Relaxed surfaces of MoB4 (R-3m)

Miller indices refer to the conventional cell with roughly a = 3.0 Å, c = 16.5 Å. A slab's termination, or an adsorbate's site, needn't be the most stable one. Unless it was free, the lattice is the bulk crystal's, which may come from another functional.

A (02-21) slab (36 B and 9 Mo atoms), relaxed in r2SCAN+rVV10:
45
Lattice="2.9388 0 0 -1.4694 11.0301 0 0 0 26.6565" pbc="T T F"
B 0.001 3.764 7.808
B 1.471 3.08 8.191
Mo 1.471 5.33 8.289
B 1.47 7.681 8.526
B 1.471 9.322 8.578
B 0.001 6.858 9.153
B 0.002 8.538 9.332
Mo 0.002 10.756 9.543
B 1.471 2.055 9.656
B 1.47 3.738 9.876
B 0.002 1.238 10.359
B 0.001 2.924 10.659
Mo 0.002 5.224 10.785
B 0 7.475 10.984
B 0.001 9.176 11.066
B 1.47 6.678 11.757
B 1.471 8.37 11.889
Mo 1.47 10.633 12.056
B 0.001 1.871 12.222
B 0 3.558 12.37
B 1.47 1.065 13.009
B 1.469 2.761 13.159
Mo 1.469 5.026 13.328
B 1.47 7.291 13.497
B 1.469 8.986 13.648
B 0 6.493 14.287
B -0.001 8.18 14.435
Mo -0.001 10.449 14.6
B 1.468 1.682 14.767
B 1.469 3.373 14.9
B -0.001 0.875 15.591
B 0 2.576 15.672
Mo -0.002 4.828 15.871
B -0.001 7.127 15.998
B -0.002 8.814 16.297
B 1.468 6.313 16.78
B 1.468 7.996 17
Mo 1.468 10.325 17.114
B -0.002 1.514 17.324
B -0.001 3.193 17.504
B 1.467 0.729 18.079
B 1.468 2.371 18.13
Mo 1.468 4.722 18.367
B 1.468 6.971 18.466
B -0.001 6.287 18.848

A (20-25) slab (36 B and 9 Mo atoms), relaxed in r2SCAN+rVV10 with the first 17 atoms held:
45
Lattice="2.9388 0 0 -1.4694 11.7871 0 0 0 25.1379" pbc="T T F"
B 0 4.233 10.724
B 1.469 10.975 10.852
Mo 1.469 0.916 11.094
B 0 2.644 11.337
B 1.469 9.386 11.465
B 0 10.585 11.911
B 0 5.539 12.039
Mo 1.469 7.267 12.282
B 0 8.996 12.524
B 0 3.95 12.652
B 1.469 5.149 13.099
B 1.469 0.103 13.226
Mo 0 1.832 13.469
B 1.469 3.56 13.712
B 0 10.301 13.839
B 1.469 11.501 14.286
B 1.469 6.455 14.414
B 0 3.749 7.334
Mo 1.469 5.443 7.632
B 0 7.162 7.829
B 0 2.211 7.983
B 1.47 3.333 8.305
B 0 10.111 8.52
Mo 1.469 11.778 8.76
B 1.469 1.725 8.89
B 0 8.469 9.016
B 1.469 9.634 9.427
B 1.469 4.629 9.658
Mo 0 6.365 9.947
B 1.47 8.113 10.156
B 1.47 3.039 10.295
Mo 0 8.21 14.62
B 1.47 9.923 14.926
B 1.469 4.86 15.002
B 0 6.014 15.391
B -0.001 1.077 15.684
Mo 1.469 2.76 15.769
B 0 4.486 16.17
B 1.469 11.255 16.216
B 1.469 0.58 16.566
Mo 1.469 9.174 16.994
B 0 7.504 17.081
B 0 5.837 17.216
B 0 10.855 17.208
B 1.469 6.767 17.459

A (01-13) slab (56 B and 14 Mo atoms), relaxed in r2SCAN+rVV10:
70
Lattice="2.9388 0 0 1.4694 18.1774 0 0 0 27.4098" pbc="T T F"
B 2.938 3.136 7.708
B 1.469 2.547 7.782
B 2.939 8.899 8.462
B 1.469 8.125 8.591
Mo 1.469 4.495 8.792
B 2.939 14.634 9.237
B 1.469 13.858 9.362
Mo 1.469 10.215 9.456
B 1.47 2.302 9.586
B 1.469 6.671 9.631
B 2.939 5.691 10.051
B 2.939 1.454 10.176
Mo 1.469 15.945 10.226
B 1.469 8.202 10.396
B 1.469 12.397 10.393
B 2.939 11.395 10.777
Mo 2.939 3.52 10.931
B 2.939 7.16 10.866
B 1.469 18.141 11.146
B 1.469 13.916 11.166
B 2.939 17.114 11.546
B 2.939 12.868 11.623
Mo 2.939 9.278 11.748
B 2.939 1.454 11.943
B 2.939 5.615 11.964
B 1.47 0.415 12.394
B 1.469 4.585 12.41
Mo 2.939 14.999 12.526
B 2.939 7.165 12.687
B 2.939 11.34 12.714
B 1.47 6.119 13.136
B 1.469 10.309 13.176
Mo 1.469 2.51 13.34
B 2.939 12.862 13.461
B 2.939 17.054 13.479
B 1.469 11.818 13.931
B 1.469 16.01 13.948
Mo 1.469 8.184 14.07
B 1.469 0.385 14.234
B 1.469 4.575 14.274
B 2.939 3.529 14.722
B 1.47 17.532 14.696
Mo 1.47 13.873 14.884
B 1.469 6.109 15
B 1.469 10.279 15.016
B 2.939 5.08 15.446
B 2.939 9.24 15.467
Mo 2.939 1.416 15.661
B 1.47 16.003 15.786
B 1.47 11.758 15.864
B 2.939 14.956 16.244
B 2.939 10.731 16.264
B 2.939 3.534 16.543
Mo 2.939 7.174 16.479
B 1.47 17.477 16.632
B 1.469 2.492 17.013
B 2.939 16.475 17.017
B 2.939 9.24 17.234
Mo 2.939 12.926 17.184
B 2.939 5.004 17.359
B 1.47 4.023 17.778
B 1.469 8.392 17.823
Mo 1.47 0.479 17.954
B 2.939 15.013 18.048
B 1.47 14.237 18.173
Mo 1.47 6.199 18.618
B 1.47 2.569 18.819
B 2.939 1.795 18.948
B 1.47 8.147 19.627
B 2.939 7.558 19.701

A (21-34) slab (44 B and 11 Mo atoms), relaxed in r2SCAN+rVV10:
55
Lattice="5.7545 0 0 1.5008 7.6291 0 0 0 24.9795" pbc="T T F"
B 3.775 7.194 7.561
Mo 0.106 0.013 7.912
B 4.554 1.89 7.858
B 2.912 5.87 7.99
B 3.582 0.452 8.253
B 2.982 2.239 8.3
B 1.959 0.838 8.646
Mo 0.718 2.663 8.776
B 5.341 4.552 8.892
B 4.319 3.115 9.173
B 3.705 4.927 9.179
B 2.714 3.42 9.62
Mo 1.508 5.341 9.602
B 6.045 7.294 9.637
B 4.439 7.616 10.119
B 5.087 5.793 10.175
Mo 0.749 0.432 10.604
B 5.3 2.375 10.625
B 3.479 6.119 10.597
B 4.328 0.852 11.109
B 3.668 2.667 11.056
B 2.714 1.161 11.524
Mo 1.5 3.099 11.562
B 6.049 5.035 11.576
B 4.431 5.355 11.989
B 5.084 3.532 12.057
B 5.294 0.101 12.501
B 3.463 3.837 12.478
Mo 2.251 5.783 12.49
B 3.672 0.406 12.922
B 5.826 6.211 12.991
Mo 1.502 0.839 13.417
B 4.208 6.532 13.404
B 6.042 2.777 13.456
B 5.089 1.271 13.924
B 4.428 3.086 13.871
B 3.456 1.563 14.354
Mo 2.252 3.505 14.376
B 6.778 5.448 14.382
B 5.17 5.774 14.805
B 5.818 3.951 14.861
B 4.212 4.273 15.342
B 0.288 0.518 15.359
Mo 2.994 6.226 15.378
B 4.438 0.822 15.806
B 6.552 6.64 15.8
B 4.917 7.015 16.087
Mo 2.284 1.274 16.204
B 1.042 3.1 16.333
B 5.774 1.698 16.68
B 5.175 3.486 16.726
B 1.59 5.697 16.989
B 4.202 2.048 17.121
Mo 2.896 3.925 17.067
B 6.483 4.373 17.419

A (11-20) slab (28 B and 7 Mo atoms), relaxed in r2SCAN+rVV10:
35
Lattice="5.0902 0 0 1.6967 5.4987 0 0 0 23.3964" pbc="T T F"
Mo 0 0 7.434
B 1.635 1.547 7.356
B 5.18 2.3 7.391
B 1.607 3.198 7.391
B 5.152 3.952 7.356
Mo 2.545 0 8.684
B 4.229 1.524 8.714
B 2.557 2.27 8.748
B 4.23 3.229 8.748
B 2.558 3.975 8.714
Mo 0 0 10.216
B 1.706 1.53 10.23
B 5.099 2.276 10.235
B 1.688 3.223 10.235
B 5.081 3.969 10.23
Mo 2.545 0 11.698
B 4.241 1.518 11.698
B 2.553 2.275 11.698
B 4.234 3.224 11.698
B 2.545 3.98 11.698
Mo 0 0 13.181
B 1.706 1.53 13.166
B 5.099 2.276 13.162
B 1.688 3.223 13.162
B 5.081 3.969 13.166
B 2.557 2.27 14.648
B 4.23 3.229 14.648
Mo 2.545 0 14.712
B 4.229 1.524 14.682
B 2.558 3.975 14.682
Mo 0 0 15.963
B 1.635 1.547 16.041
B 5.18 2.3 16.005
B 1.607 3.198 16.005
B 5.152 3.952 16.041
